Relaxed structures from a DFT study of Ru on C's site in SiC (P63mc)

They can include metastable forms and reference structures, such as a clean host or a free molecule. Learned potentials proposed many of the starting structures, and made any amorphous part.

A periodic cell (C47RuSi48, charge -2), relaxed in r2SCAN:
96
Lattice="0 0 10.0772 9.2335 5.3309 0 0 10.6619 0" pbc="T T T"
Si 1.546 2.667 0.003
Si 0.013 5.338 0.006
Si 3.091 5.333 0.009
Si 4.629 8.004 0.005
Si 3.081 10.669 0.003
Si 6.163 10.673 0.009
C 4.55 2.626 1.837
C 6.121 5.415 1.825
C 7.751 13.253 1.825
C 1.534 2.69 1.887
C 0.019 5.336 1.89
C 3.098 5.312 1.89
C 1.606 7.944 1.879
C 4.631 8.011 1.889
C 7.681 8.08 1.878
C 3.095 10.646 1.887
C 6.147 10.689 1.889
Ru 8.755 5.056 2.09
Si 3.047 1.76 2.496
Si 4.641 4.391 2.523
Si 1.552 4.451 2.509
Si 0.04 7.122 2.5
Si 3.118 7.079 2.507
Si 6.187 7.134 2.501
Si 9.216 7.16 2.535
Si 1.574 9.734 2.535
Si 4.63 9.781 2.509
Si 7.69 9.822 2.507
Si 6.124 12.484 2.522
Si 6.921 3.995 2.815
C 3.083 1.781 4.407
C 1.552 4.459 4.41
C 4.606 4.458 4.43
C 0.027 7.123 4.408
C 3.107 7.106 4.405
C 6.181 7.122 4.408
C 4.638 9.778 4.41
C 7.706 9.799 4.406
C 6.165 12.422 4.43
C 0.021 1.841 4.451
C 7.694 4.442 4.465
C 1.606 9.761 4.451
Si 0.038 0.022 4.96
Si 1.555 2.688 5.043
Si 4.627 2.671 5.032
Si 0.016 5.345 5.026
Si 3.081 5.346 5.045
Si 1.577 8.002 5.033
Si 4.637 8.004 5.026
Si 7.716 8.027 5.033
Si 3.106 10.666 5.044
Si 6.169 10.658 5.045
Si 6.151 5.357 5.066
Si 7.716 13.309 5.066
C 0.013 0.008 6.887
C 1.558 2.681 6.927
C 4.628 2.673 6.926
C 0.013 5.339 6.918
C 3.083 5.341 6.931
C 6.154 5.344 6.933
C 1.564 7.992 6.914
C 4.631 8.004 6.918
C 7.702 8.02 6.913
C 3.1 10.672 6.927
C 6.167 10.662 6.931
C 7.706 13.32 6.933
Si 1.552 0.896 7.543
Si 7.71 6.238 7.525
Si 0.025 8.889 7.525
Si 0.013 3.563 7.554
Si 3.089 3.565 7.561
Si 6.169 3.561 7.559
Si 1.549 6.226 7.563
Si 4.619 6.232 7.564
Si 3.093 8.893 7.554
Si 6.167 8.891 7.563
Si 7.707 11.546 7.563
Si 4.632 11.555 7.561
C 1.559 0.901 9.428
C 0.012 3.563 9.445
C 3.086 3.565 9.443
C 6.169 3.561 9.449
C 1.554 6.218 9.45
C 4.618 6.233 9.443
C 7.691 6.257 9.385
C 0.032 8.864 9.385
C 3.093 8.893 9.445
C 6.161 8.899 9.449
C 7.707 11.545 9.443
C 4.63 11.552 9.443
Si 9.232 5.331 10.036
Si 4.611 2.663 10.066
Si 6.183 5.354 10.056
Si 1.552 7.998 10.076
Si 7.701 8.007 10.075
Si 7.729 13.339 10.056

A periodic cell (C47RuSi48), relaxed in r2SCAN:
96
Lattice="0 0 10.0772 9.2335 5.3309 0 0 10.6619 0" pbc="T T T"
Si 1.539 2.674 0.004
Si 4.614 2.665 0.01
Si 0 5.334 0.011
Si 3.076 5.334 0.005
Si 6.149 5.327 0.003
Si 1.544 7.996 0.003
Si 4.618 7.996 0.011
Si 7.695 8.003 0.002
Si 3.083 10.659 0.004
Si 6.156 10.661 0.005
Si 7.687 13.325 0.004
Ru 9.229 5.329 1.806
C 1.577 2.729 1.891
C 4.607 2.661 1.897
C 0 5.34 1.897
C 3.072 5.337 1.886
C 6.081 5.333 1.89
C 1.569 7.935 1.889
C 4.624 7.993 1.897
C 7.655 8.055 1.888
C 3.15 10.666 1.891
C 6.154 10.656 1.886
C 7.658 13.261 1.891
Si 3.069 1.775 2.532
Si 4.572 4.432 2.523
Si 1.549 4.485 2.522
Si 3.104 7.08 2.524
Si 6.158 7.103 2.53
Si 4.656 9.762 2.522
Si 7.682 9.812 2.523
Si 6.123 12.407 2.523
Si 9.229 12.445 2.531
Si 0.001 2.014 2.605
Si 7.485 4.322 2.605
Si 1.745 9.657 2.607
C 3.069 1.773 4.425
C 4.6 4.436 4.416
C 1.539 4.457 4.415
C 3.089 7.1 4.416
C 6.161 7.104 4.424
C 4.628 9.767 4.416
C 7.692 9.789 4.415
C 6.141 12.429 4.417
C 9.232 12.446 4.425
C 7.648 4.417 4.468
C 9.232 7.156 4.469
C 1.579 9.751 4.47
Si 4.611 2.663 5.045
Si 0 5.337 5.045
Si 3.076 5.332 5.049
Si 9.231 5.331 4.988
Si 4.622 7.995 5.045
Si 6.155 10.661 5.049
Si 1.548 2.689 5.055
Si 6.128 5.329 5.055
Si 1.553 7.976 5.055
Si 7.683 8.02 5.055
Si 3.103 10.66 5.055
Si 7.678 13.306 5.055
C 1.547 2.686 6.928
C 4.616 2.666 6.932
C 0 5.331 6.933
C 3.077 5.331 6.935
C 6.134 5.329 6.928
C 9.232 5.332 6.909
C 1.55 7.981 6.928
C 4.616 7.997 6.933
C 7.686 8.016 6.928
C 3.098 10.66 6.929
C 6.155 10.662 6.935
C 7.681 13.311 6.929
Si 1.567 0.906 7.508
Si 7.667 6.236 7.507
Si 0 8.854 7.507
Si 0.001 3.557 7.563
Si 3.086 3.56 7.571
Si 6.154 3.553 7.564
Si 1.54 6.212 7.57
Si 4.609 6.224 7.571
Si 3.08 8.885 7.563
Si 6.149 8.889 7.571
Si 7.695 11.542 7.571
Si 4.625 11.555 7.571
C 1.589 0.919 9.392
C 7.646 6.248 9.391
C -0.001 8.831 9.391
C 0.001 3.556 9.459
C 3.083 3.56 9.46
C 6.155 3.555 9.458
C 1.539 6.217 9.459
C 4.612 6.224 9.46
C 3.079 8.886 9.459
C 6.152 8.889 9.459
C 7.695 11.546 9.46
C 4.623 11.553 9.46
Si 0 0.002 9.718

A periodic cell (C47RuSi48, charge +2, atomic moments summing to 1.7 μB), relaxed in r2SCAN:
96
Lattice="0 0 10.0772 9.2335 5.3309 0 0 10.6619 0" pbc="T T T"
Si 0.017 5.328 0.003
Si 3.091 5.331 0.001
Si 4.625 7.991 0.003
Si 6.163 10.65 0.001
Si 4.627 13.314 0.003
Ru 8.529 5.739 1.544
C 1.61 2.733 1.893
C 0.011 5.319 1.892
C 6.178 5.332 1.891
C 3.099 5.366 1.885
C 1.506 8.005 1.873
C 4.612 7.997 1.888
C 7.703 7.973 1.889
C 6.138 10.62 1.886
C 3.055 10.683 1.873
C 7.669 13.232 1.892
C 4.632 13.324 1.893
Si 4.603 4.431 2.537
Si 1.578 4.498 2.531
Si 0.001 7.083 2.529
Si 3.072 7.137 2.522
Si 1.452 9.822 2.477
Si 4.59 9.76 2.522
Si 7.695 9.786 2.536
Si 3.098 12.447 2.531
Si 6.127 12.376 2.532
Si 6.128 7.121 2.561
Si 0.123 2.075 2.719
Si 7.499 14.851 2.714
C 3.082 1.782 4.419
C 4.616 4.443 4.423
C 1.549 4.454 4.419
C 3.08 7.115 4.408
C 6.164 7.103 4.438
C 1.516 9.787 4.397
C 4.611 9.766 4.408
C 7.693 9.772 4.422
C 6.15 12.423 4.419
C 9.231 12.431 4.418
C 0.02 1.82 4.518
C 7.666 15.065 4.514
Si 0.006 5.328 5.05
Si 3.082 5.345 5.046
Si 1.54 7.997 5.017
Si 4.611 7.999 5.047
Si 0.004 10.659 5.046
Si 3.079 10.66 5.017
Si 6.146 10.65 5.046
Si 4.622 13.322 5.05
Si 1.585 2.7 5.084
Si 6.133 5.331 5.079
Si 7.683 8.015 5.08
Si 7.688 13.27 5.082
C 1.566 2.685 6.942
C 0.009 5.322 6.933
C 3.093 5.331 6.93
C 1.558 7.985 6.902
C 4.624 7.992 6.93
C 6.164 10.649 6.93
C 0.017 10.652 6.945
C 3.098 10.651 6.901
C 4.628 13.323 6.933
C 7.691 13.294 6.941
C 6.159 5.325 6.955
C 7.701 7.996 6.956
Si 7.697 6.218 7.532
Si 0.013 8.825 7.497
Si 3.087 8.88 7.548
Si 1.598 11.569 7.497
Si 0.018 3.555 7.565
Si 3.105 3.562 7.572
Si 1.553 6.211 7.552
Si 4.619 6.223 7.566
Si 6.154 8.882 7.566
Si 4.633 11.544 7.553
Si 7.702 11.524 7.572
Si 6.164 14.2 7.564
C 1.556 6.205 9.449
C 0.02 8.798 9.385
C 3.089 8.88 9.449
C 1.627 11.578 9.385
C 0.02 3.55 9.459
C 3.101 3.556 9.464
C 4.626 6.22 9.457
C 7.705 6.214 9.459
C 6.16 8.878 9.456
C 4.64 11.544 9.45
C 7.706 11.53 9.464
C 6.169 14.202 9.457
Si 0.128 10.589 9.632
Si 1.56 2.678 10.072
Si 6.132 5.302 10.052
Si 1.564 7.97 10.068
Si 7.707 8.03 10.051
Si 3.114 10.654 10.069
Si 7.692 13.303 10.072

A periodic cell (C47RuSi48, charge +4), relaxed in r2SCAN:
96
Lattice="0 0 10.0772 9.2335 5.3309 0 0 10.6619 0" pbc="T T T"
Si 1.536 2.706 0.023
Si 0.006 5.345 0.007
Si 3.077 5.341 0.007
Si 1.556 7.999 0.029
Si 4.613 7.998 0.013
Si 3.086 10.648 0.025
Si 6.147 10.657 0.007
Si 4.606 13.317 0.007
Si 7.657 13.309 0.027
Ru 8.638 5.673 1.22
C 6.305 5.354 1.842
C 7.745 7.85 1.844
C 1.599 2.704 1.914
C 0.035 5.315 1.893
C 3.135 5.349 1.894
C 1.522 8 1.905
C 4.629 7.988 1.898
C 6.166 10.599 1.892
C 3.066 10.674 1.902
C 4.65 13.304 1.896
C 7.687 13.252 1.918
Si 4.626 4.391 2.543
Si 0.011 7.077 2.547
Si 3.094 7.122 2.544
Si 4.612 9.747 2.542
Si 1.513 9.786 2.541
Si 7.742 9.786 2.544
Si 3.106 12.44 2.548
Si 1.588 4.47 2.553
Si 6.148 7.108 2.553
Si 6.156 12.375 2.553
Si 0.126 1.928 2.694
Si 7.622 14.916 2.693
C 4.631 4.437 4.415
C 1.555 4.451 4.432
C 0.002 7.097 4.432
C 3.084 7.111 4.427
C 6.163 7.101 4.431
C 1.527 9.781 4.445
C 4.617 9.764 4.425
C 7.704 9.761 4.416
C 3.088 12.441 4.432
C 6.156 12.419 4.432
C 0.021 1.79 4.515
C 7.694 15.078 4.514
Si 1.543 7.981 5.037
Si 3.095 10.665 5.036
Si 1.587 2.697 5.074
Si 0.013 5.326 5.058
Si 3.088 5.34 5.052
Si 6.136 5.332 5.059
Si 4.613 7.998 5.056
Si 7.681 8.011 5.06
Si 6.15 10.648 5.052
Si 0.013 10.654 5.069
Si 4.629 13.317 5.058
Si 7.692 13.27 5.076
C 1.557 2.701 6.944
C 4.618 2.666 6.941
C 0 5.329 6.941
C 3.083 5.334 6.935
C 6.132 5.322 6.935
C 1.553 7.984 6.934
C 4.613 7.998 6.939
C 7.69 8.02 6.936
C 3.098 10.657 6.93
C 6.158 10.655 6.935
C 7.674 13.295 6.947
C 0.006 10.659 7.065
Si 1.654 0.965 7.5
Si 7.596 6.275 7.484
Si 9.225 14.084 7.505
Si 0.008 3.571 7.569
Si 3.102 3.576 7.581
Si 1.545 6.203 7.571
Si 4.595 6.231 7.566
Si 3.084 8.883 7.576
Si 6.134 8.898 7.567
Si 7.689 11.52 7.583
Si 4.636 11.553 7.569
Si 6.145 14.201 7.568
Si 0.032 10.653 9.076
C 7.637 6.253 9.398
C 1.554 0.924 9.472
C 0.004 3.567 9.459
C 3.078 3.563 9.474
C 1.538 6.233 9.466
C 4.602 6.229 9.456
C 3.072 8.89 9.469
C 6.143 8.893 9.457
C 4.608 11.548 9.465
C 7.689 11.547 9.475
C 6.148 14.205 9.457
C 9.209 14.199 9.488
Si 6.102 5.308 10.018
Si 7.687 8.05 10.02

A periodic cell (C47RuSi48, charge -1, atomic moments summing to 0.4 μB), relaxed in r2SCAN:
96
Lattice="0 0 10.0772 9.2335 5.3309 0 0 10.6619 0" pbc="T T T"
Si 1.547 2.666 -0.001
Si 0.011 5.335 0.002
Si 4.626 8.005 0.002
Si 3.082 10.669 -0.001
C 6.096 5.384 1.845
C 7.71 13.248 1.846
C 1.552 2.696 1.885
C 4.592 2.651 1.868
C 0.011 5.338 1.889
C 3.074 5.327 1.88
C 1.591 7.948 1.878
C 4.63 8.003 1.888
C 7.678 8.066 1.877
C 3.11 10.658 1.885
C 6.149 10.661 1.88
Ru 8.81 5.086 2.069
Si 3.06 1.768 2.51
Si 4.58 4.431 2.511
Si 1.543 4.455 2.511
Si 0.031 7.12 2.515
Si 3.107 7.089 2.508
Si 6.181 7.129 2.514
Si 9.23 7.182 2.542
Si 1.601 9.734 2.542
Si 4.63 9.771 2.51
Si 7.692 9.809 2.509
Si 6.127 12.413 2.512
Si 7.004 4.044 2.783
C 3.085 1.782 4.412
C 1.553 4.459 4.408
C 4.616 4.453 4.416
C 0.022 7.122 4.414
C 3.104 7.106 4.405
C 6.178 7.12 4.414
C 4.638 9.778 4.408
C 7.705 9.798 4.405
C 6.164 12.433 4.416
C 0.021 1.841 4.452
C 7.682 4.435 4.467
C 1.604 9.761 4.452
Si 0.039 0.022 4.968
Si 1.556 2.689 5.048
Si 4.624 2.67 5.035
Si 0.015 5.341 5.031
Si 3.083 5.344 5.041
Si 1.575 8.001 5.038
Si 4.634 8.005 5.03
Si 7.716 8.025 5.038
Si 3.107 10.665 5.048
Si 6.169 10.66 5.041
Si 6.148 5.359 5.07
Si 7.715 13.307 5.07
C 0.009 0.006 6.89
C 1.558 2.68 6.928
C 4.63 2.673 6.924
C 0.013 5.338 6.92
C 3.088 5.338 6.926
C 6.153 5.342 6.933
C 1.562 7.991 6.916
C 4.629 8.005 6.919
C 7.701 8.02 6.916
C 3.1 10.672 6.928
C 6.166 10.668 6.927
C 7.702 13.32 6.933
Si 1.553 0.897 7.539
Si 7.705 6.239 7.525
Si 0.022 8.884 7.526
Si 0.014 3.561 7.554
Si 3.09 3.563 7.561
Si 6.168 3.561 7.557
Si 1.55 6.224 7.56
Si 4.619 6.234 7.562
Si 3.091 8.893 7.554
Si 6.165 8.893 7.56
Si 7.708 11.545 7.563
Si 4.631 11.557 7.561
C 1.562 0.902 9.422
C 0.012 3.561 9.447
C 3.09 3.563 9.448
C 6.167 3.561 9.449
C 1.551 6.218 9.447
C 4.62 6.232 9.446
C 7.685 6.252 9.392
C 0.024 8.861 9.392
C 3.09 8.893 9.447
C 6.16 8.897 9.447
C 7.706 11.547 9.446
C 4.63 11.557 9.448
Si 0.006 0.004 10.008
Si 4.62 2.668 10.07
Si 3.087 5.336 10.074
Si 6.176 5.346 10.053
Si 1.55 7.998 10.072
Si 7.701 8.006 10.072
Si 6.164 10.668 10.074
Si 7.718 13.338 10.053

A periodic cell (C47RuSi48, charge +1, atomic moments summing to 0.9 μB), relaxed in r2SCAN:
96
Lattice="0 0 10.0772 9.2335 5.3309 0 0 10.6619 0" pbc="T T T"
Si 1.549 2.656 0.009
Si 0.017 5.323 0.008
Si 3.094 5.321 0.005
Si 4.624 7.984 0.005
Si 6.161 10.646 0.008
Si 4.629 13.31 0.008
Ru 8.556 5.837 1.524
C 1.599 2.735 1.911
C 0.012 5.326 1.896
C 6.178 5.341 1.889
C 3.103 5.366 1.889
C 1.505 8.02 1.868
C 4.61 8 1.89
C 7.696 8.013 1.916
C 6.131 10.631 1.892
C 3.036 10.681 1.874
C 7.668 13.239 1.894
C 4.628 13.326 1.896
Si 1.378 9.86 2.437
Si 3.09 1.785 2.532
Si 4.619 4.437 2.534
Si 1.577 4.5 2.534
Si 0.002 7.092 2.52
Si 3.065 7.143 2.513
Si 4.579 9.768 2.517
Si 7.688 9.794 2.539
Si 6.13 12.39 2.53
Si 6.139 7.127 2.56
Si 7.589 14.905 2.663
Si 0.112 2.068 2.773
C 3.08 1.783 4.424
C 4.617 4.443 4.42
C 1.552 4.46 4.426
C -0.001 7.103 4.412
C 3.083 7.118 4.402
C 6.168 7.105 4.441
C 1.509 9.792 4.371
C 4.608 9.768 4.407
C 7.691 9.783 4.429
C 6.146 12.424 4.419
C 7.668 15.063 4.492
C 0.027 1.847 4.565
Si 0 0.003 5.033
Si 0.005 5.335 5.05
Si 3.087 5.347 5.045
Si 1.542 8.007 5.003
Si 4.615 7.999 5.044
Si 3.067 10.656 5.011
Si 6.143 10.654 5.047
Si 4.621 13.324 5.049
Si 1.587 2.707 5.103
Si 6.143 5.326 5.068
Si 7.683 8.026 5.094
Si 7.686 13.281 5.066
C 0.01 5.32 6.935
C 3.096 5.326 6.931
C 6.162 5.32 6.945
C 1.566 7.977 6.885
C 4.626 7.988 6.929
C 0.014 10.643 6.925
C 3.095 10.647 6.899
C 6.16 10.646 6.933
C 4.629 13.32 6.935
C 7.689 13.288 6.927
C 1.571 2.683 6.959
C 7.698 7.995 6.964
Si 7.702 6.209 7.538
Si 0.017 8.816 7.477
Si 3.087 8.875 7.544
Si 1.585 11.556 7.503
Si 0.018 3.551 7.573
Si 3.107 3.557 7.583
Si 1.556 6.207 7.551
Si 4.625 6.217 7.566
Si 6.154 8.877 7.574
Si 4.628 11.54 7.555
Si 7.7 11.522 7.571
Si 6.168 14.198 7.562
C 0.03 8.751 9.339
C 1.561 6.192 9.449
C 7.709 6.198 9.435
C 3.09 8.871 9.445
C 1.609 11.552 9.384
C 0.019 3.545 9.465
C 3.097 3.543 9.474
C 4.629 6.21 9.457
C 6.162 8.871 9.464
C 4.635 11.537 9.452
C 7.702 11.523 9.464
C 6.172 14.196 9.457
Si 0.122 10.515 9.689
Si 6.15 5.301 10.057
Si 1.562 7.958 10.062
Si 7.712 8.013 10.065
Si 3.103 10.649 10.07
Si 7.703 13.3 10.074

A periodic cell (C47RuSi48, charge +3, atomic moments summing to 0.9 μB), relaxed in r2SCAN:
96
Lattice="0 0 10.0772 9.2335 5.3309 0 0 10.6619 0" pbc="T T T"
Si 1.541 2.697 0.022
Si 0.008 5.339 0.013
Si 3.08 5.336 0.012
Si 1.557 7.991 0.02
Si 4.617 7.997 0.015
Si 3.091 10.65 0.019
Si 6.154 10.657 0.013
Si 4.613 13.317 0.013
Si 7.667 13.311 0.024
Ru 8.729 5.615 1.234
C 1.59 2.704 1.915
C 0.023 5.319 1.897
C 6.226 5.341 1.881
C 3.11 5.351 1.896
C 7.72 7.93 1.882
C 1.518 7.999 1.898
C 4.623 7.992 1.899
C 6.153 10.622 1.896
C 3.064 10.678 1.896
C 4.637 13.313 1.899
C 7.683 13.26 1.916
Si 4.618 4.412 2.538
Si 1.574 4.475 2.545
Si 0.004 7.08 2.542
Si 3.087 7.122 2.539
Si 1.496 9.795 2.525
Si 4.607 9.755 2.537
Si 7.717 9.784 2.537
Si 3.101 12.446 2.543
Si 6.144 12.388 2.546
Si 6.15 7.111 2.554
Si 0.095 1.937 2.675
Si 7.602 14.938 2.677
C 3.085 1.78 4.43
C 4.623 4.439 4.422
C 1.55 4.451 4.428
C 0 7.099 4.43
C 3.083 7.11 4.424
C 6.162 7.103 4.438
C 1.524 9.781 4.44
C 4.616 9.766 4.422
C 7.7 9.768 4.421
C 6.152 12.424 4.43
C 0.015 1.792 4.508
C 7.688 15.082 4.509
Si 3.084 5.339 5.05
Si 1.544 7.983 5.031
Si 3.092 10.663 5.03
Si 1.579 2.695 5.067
Si 0.009 5.326 5.056
Si 6.133 5.333 5.062
Si 4.612 7.999 5.053
Si 7.682 8.014 5.062
Si 0.011 10.656 5.064
Si 6.152 10.652 5.05
Si 4.625 13.321 5.056
Si 7.689 13.277 5.068
C 1.559 2.7 6.937
C 0.004 5.327 6.941
C 3.087 5.331 6.936
C 6.138 5.323 6.944
C 1.557 7.978 6.923
C 4.617 7.996 6.939
C 7.693 8.014 6.943
C 3.105 10.655 6.921
C 6.16 10.653 6.936
C 4.621 13.326 6.942
C 7.674 13.293 6.939
C 0.011 10.655 7.062
Si 1.663 0.963 7.5
Si 7.609 6.268 7.503
Si 9.23 14.075 7.502
Si 0.011 3.566 7.571
Si 3.103 3.572 7.581
Si 1.55 6.201 7.569
Si 4.6 6.229 7.573
Si 3.086 8.881 7.568
Si 6.14 8.895 7.574
Si 7.692 11.52 7.581
Si 4.64 11.55 7.569
Si 6.15 14.201 7.572
Si 0.057 10.633 9.088
C 1.578 0.924 9.438
C 7.665 6.239 9.428
C 9.222 14.171 9.445
C 0.008 3.56 9.462
C 3.084 3.559 9.473
C 1.544 6.224 9.464
C 4.613 6.225 9.463
C 3.076 8.888 9.463
C 6.152 8.886 9.463
C 4.617 11.546 9.464
C 7.695 11.544 9.473
C 6.154 14.208 9.462
Si 6.116 5.307 10.055
Si 7.697 8.042 10.056

A periodic cell (C47RuSi48, charge -2), relaxed in r2SCAN:
96
Lattice="0 0 10.0772 9.2335 5.3309 0 0 10.6619 0" pbc="T T T"
Si 4.614 2.665 0.016
Si 0.001 5.335 0.01
Si 3.078 5.327 0.015
Si 6.155 5.329 0.011
Si 1.536 7.999 0.015
Si 4.622 7.998 0.015
Si 3.083 10.659 0.011
Si 6.157 10.657 0.015
Si 7.699 13.33 0.015
Si 9.231 7.106 1.646
C 1.627 2.716 1.894
C 0.001 5.324 1.905
C 3.087 5.34 1.899
C 6.162 5.333 1.906
C 1.542 7.985 1.899
C 4.606 7.999 1.899
C 7.609 8.046 1.888
C 0.001 10.561 1.888
C 3.073 10.664 1.905
C 6.148 10.67 1.898
C 4.63 13.329 1.899
C 7.692 13.315 1.9
Si 4.617 4.442 2.534
Si 3.077 7.109 2.53
Si 4.615 9.773 2.534
Si 6.156 12.436 2.53
Si 9.232 12.436 2.534
Si 3.088 1.785 2.554
Si 1.552 4.447 2.554
Si 6.144 7.116 2.552
Si 1.536 9.758 2.552
Si 7.681 9.778 2.552
Si 7.696 15.089 2.552
Ru 0.005 1.78 3.913
C 4.616 4.441 4.426
C 1.573 4.494 4.44
C -0.001 7.107 4.426
C 3.079 7.11 4.424
C 6.096 7.11 4.439
C 1.566 9.721 4.437
C 4.617 9.772 4.426
C 7.664 9.822 4.437
C 3.14 12.441 4.44
C 6.158 12.436 4.425
C 7.667 15.05 4.439
Si 0.002 5.328 5.038
Si 6.158 5.331 5.04
Si 3.077 10.662 5.038
Si 1.585 2.691 5.082
Si 3.095 5.347 5.052
Si 1.545 7.974 5.05
Si 4.595 8.001 5.05
Si 7.655 8.017 5.079
Si 6.141 10.677 5.051
Si 4.639 13.332 5.053
Si 7.688 13.304 5.05
Si 9.231 15.947 5.078
C 0 5.338 6.923
C 3.086 5.336 6.942
C 6.15 5.327 6.925
C 1.54 7.988 6.94
C 4.61 7.999 6.94
C 3.084 10.657 6.923
C 6.15 10.665 6.94
C 4.626 13.33 6.942
C 7.694 13.319 6.941
C 1.563 2.678 6.968
C 7.675 8.009 6.967
C 0.001 10.637 6.966
Si 0.003 3.563 7.549
Si 7.689 6.215 7.549
Si 1.549 11.546 7.55
Si 3.095 3.562 7.581
Si 1.541 6.215 7.57
Si 4.622 6.222 7.57
Si 0.002 8.869 7.579
Si 3.075 8.886 7.57
Si 6.143 8.892 7.579
Si 7.695 11.546 7.57
Si 4.614 11.551 7.57
Si 6.161 14.217 7.57
C 0.003 3.6 9.422
C 7.657 6.197 9.418
C 1.581 11.527 9.424
C 3.088 3.558 9.46
C 1.544 6.222 9.467
C 4.617 6.221 9.467
C 0.002 8.875 9.457
C 3.08 8.881 9.467
C 6.149 8.891 9.457
C 4.622 11.552 9.466
C 7.693 11.553 9.467
C 6.158 14.213 9.467
Si 0.001 0.03 10.058
Si 1.514 2.65 10.063
Si 7.722 7.981 10.058

A periodic cell (C47RuSi48), relaxed in r2SCAN:
96
Lattice="0 0 10.0772 9.2335 5.3309 0 0 10.6619 0" pbc="T T T"
Si 0.001 5.324 -0.001
Si 3.091 5.338 0.005
Si 6.163 5.334 0
Si 1.54 7.983 0.004
Si 4.606 8.003 0.004
Si 3.073 10.665 -0.001
Si 6.145 10.668 0.003
Si 4.63 13.334 0.004
Si 7.695 13.313 0.004
C 1.577 2.687 1.819
C 7.659 8.016 1.819
C 0 10.619 1.819
C 0 5.323 1.891
C 3.086 5.337 1.886
C 6.162 5.334 1.892
C 1.539 7.987 1.885
C 4.61 8.001 1.887
C 3.072 10.665 1.891
C 6.148 10.666 1.885
C 4.626 13.331 1.886
C 7.695 13.317 1.887
Si 0 1.777 2.295
Si 3.08 1.787 2.507
Si 1.548 4.439 2.507
Si 4.622 4.445 2.517
Si -0.001 7.101 2.517
Si 3.077 7.109 2.517
Si 6.154 7.117 2.509
Si 1.529 9.767 2.507
Si 4.61 9.776 2.517
Si 7.684 9.768 2.507
Si 6.155 12.437 2.517
Si 7.702 15.097 2.508
C 4.628 4.449 4.412
C 1.58 4.505 4.402
C 0 7.096 4.411
C 3.079 7.112 4.407
C 6.082 7.11 4.404
C 1.573 9.71 4.402
C 4.607 9.778 4.411
C 7.657 9.834 4.402
C 3.153 12.443 4.402
C 6.158 12.435 4.407
C 7.66 15.037 4.404
Ru 0.002 1.772 4.491
Si 0.003 5.32 5.032
Si 6.166 5.336 5.035
Si 3.113 5.361 5.038
Si 1.548 7.952 5.037
Si 4.573 8.011 5.036
Si 3.071 10.669 5.032
Si 6.122 10.691 5.037
Si 4.66 13.342 5.038
Si 7.686 13.28 5.036
Si 1.781 2.805 5.137
Si 7.454 8.134 5.14
Si 9.232 15.708 5.143
C 0.001 5.328 6.917
C 3.092 5.339 6.925
C 6.158 5.331 6.918
C 1.541 7.981 6.924
C 4.605 8.003 6.923
C 3.076 10.663 6.916
C 6.144 10.669 6.923
C 4.631 13.334 6.925
C 7.695 13.312 6.923
C 1.581 2.689 6.993
C 7.656 8.019 6.995
C 0.001 10.614 6.996
Si 0.002 3.561 7.549
Si 7.69 6.215 7.55
Si 1.547 11.547 7.549
Si 3.121 3.578 7.586
Si 1.545 6.209 7.558
Si 4.625 6.229 7.558
Si 0.002 8.836 7.586
Si 3.069 8.886 7.557
Si 6.116 8.909 7.586
Si 7.692 11.539 7.557
Si 4.611 11.559 7.558
Si 6.169 14.216 7.558
C 0.002 3.556 9.439
C 7.695 6.218 9.438
C 1.543 11.55 9.438
C 3.113 3.574 9.455
C 1.545 6.209 9.452
C 4.626 6.229 9.452
C 0.002 8.847 9.454
C 3.069 8.887 9.451
C 6.125 8.904 9.454
C 7.692 11.54 9.451
C 4.612 11.56 9.452
C 6.169 14.218 9.452
Si 1.562 2.678 10.029
Si 7.673 8.009 10.028
Si 0.001 10.636 10.028

A periodic cell (C47RuSi48, charge +2), relaxed in r2SCAN:
96
Lattice="0 0 10.0772 9.2335 5.3309 0 0 10.6619 0" pbc="T T T"
Si 0.001 5.34 0.006
Si 1.551 7.988 0.017
Si 4.609 8 0.009
Si 3.087 10.658 0.005
Si 6.154 10.677 0.017
Si 7.693 13.319 0.009
C 1.674 2.744 1.79
C 0.003 5.341 1.893
C 3.09 5.347 1.882
C 6.135 5.319 1.869
C 1.553 7.995 1.901
C 4.623 8.008 1.893
C 7.712 8.02 1.909
C 0.029 10.664 1.907
C 3.088 10.659 1.893
C 6.162 10.675 1.902
C 4.637 13.329 1.882
C 7.707 13.327 1.893
Si 0.177 1.878 2.127
Si 4.605 4.436 2.51
Si 7.665 4.431 2.486
Si 1.553 4.484 2.503
Si 0.012 7.117 2.525
Si 3.092 7.111 2.522
Si 6.13 7.088 2.486
Si 1.573 9.758 2.539
Si 4.63 9.781 2.525
Si 7.698 9.811 2.54
Si 3.12 12.431 2.502
Si 6.164 12.45 2.522
Ru 8.361 6.607 3.911
C 1.502 4.423 4.391
C 4.591 4.428 4.406
C 7.674 4.479 4.404
C 0.01 7.121 4.421
C 3.105 7.082 4.417
C 6.175 7.071 4.404
C 1.592 9.709 4.435
C 4.632 9.777 4.421
C 7.665 9.852 4.436
C 3.042 12.417 4.391
C 6.147 12.474 4.417
Si 1.449 2.614 4.981
Si 4.583 2.666 5.039
Si 3.062 5.303 5.038
Si 0 5.349 5.052
Si 6.093 5.295 5.08
Si 1.571 7.951 5.062
Si 4.613 8.01 5.062
Si 3.093 10.653 5.051
Si 6.132 10.713 5.062
Si 7.704 13.317 5.063
Si 7.558 8.193 5.211
Si 0.102 10.447 5.21
C 1.494 2.639 6.899
C 4.607 2.659 6.915
C 3.067 5.326 6.915
C 6.146 5.326 6.94
C 1.542 7.981 6.944
C 4.617 7.996 6.938
C 3.078 10.658 6.934
C 6.144 10.671 6.944
C 9.23 10.664 6.935
C 7.695 13.328 6.938
C 7.665 8.023 7.017
C 0.008 10.622 7.016
Si 3.073 3.551 7.515
Si 1.54 6.209 7.571
Si 4.603 6.218 7.564
Si 7.684 6.213 7.566
Si 0.006 8.843 7.608
Si 3.072 8.882 7.571
Si 6.123 8.91 7.609
Si 9.232 8.898 7.575
Si 1.55 11.542 7.574
Si 7.689 11.546 7.571
Si 4.609 11.556 7.571
Si 6.147 14.204 7.564
C 3.107 3.571 9.403
C 1.55 0.896 9.462
C 0.012 3.559 9.462
C 1.542 6.217 9.461
C 4.617 6.229 9.451
C 7.69 6.216 9.46
C 0.007 8.868 9.488
C 3.079 8.885 9.46
C 6.145 8.899 9.489
C 4.617 11.554 9.461
C 7.696 11.55 9.461
C 6.164 14.211 9.451
Si 1.595 2.697 9.996
Si 7.689 7.999 10.044
Si 0 10.655 10.044
Si 3.083 5.337 10.067
Si 6.141 5.323 10.064
Si 4.625 13.329 10.067
